Relaxed crystal structures

NaY2S3 (P63/mmc), relaxed in r2SCAN:
{"group": "P6_3/mmc", "cell": {"a": 3.923, "c": 20.071}, "sites": [["S", "2a", 0, 0, 0], ["Na", "2b", 0, 0, 0.25], ["Y", "4f", "1/3", "2/3", 0.0814], ["S", "4f", "1/3", "2/3", 0.6568]]}

SrY2Te3 (P63/mmc), relaxed in r2SCAN:
{"group": "P6_3/mmc", "cell": {"a": 4.442, "c": 22.313}, "sites": [["Te", "2a", 0, 0, 0], ["Sr", "2b", 0, 0, 0.25], ["Y", "4f", "1/3", "2/3", 0.0747], ["Te", "4f", "1/3", "2/3", 0.6558]]}

Y2TiN3 (P63/mmc), relaxed in r2SCAN:
{"group": "P6_3/mmc", "cell": {"a": 3.273, "c": 16.508}, "sites": [["Ti", "2a", 0, 0, 0], ["N", "2b", 0, 0, 0.25], ["Y", "4f", "1/3", "2/3", 0.159], ["N", "4f", "1/3", "2/3", 0.5703]]}

YScTi (P63/mmc), relaxed in r2SCAN:
{"group": "P6_3/mmc", "cell": {"a": 5.22, "c": 12.772}, "sites": [["Y", "2a", 0, 0, 0], ["Y", "2b", 0, 0, 0.25], ["Ti", "4f", "1/3", "2/3", 0.1333], ["Sc", "4f", "1/3", "2/3", 0.6177]]}

CaY2S3 (P63/mmc), relaxed in r2SCAN:
{"group": "P6_3/mmc", "cell": {"a": 3.895, "c": 19.933}, "sites": [["Ca", "2a", 0, 0, 0], ["S", "2b", 0, 0, 0.25], ["Y", "4f", "1/3", "2/3", 0.1646], ["S", "4f", "1/3", "2/3", 0.5839]]}

NaY2SeS2 (P63/mmc), relaxed in r2SCAN:
{"group": "P6_3/mmc", "cell": {"a": 4.002, "c": 20.111}, "sites": [["Na", "2a", 0, 0, 0], ["Se", "2b", 0, 0, 0.25], ["Y", "4f", "1/3", "2/3", 0.1604], ["S", "4f", "1/3", "2/3", 0.5884]]}
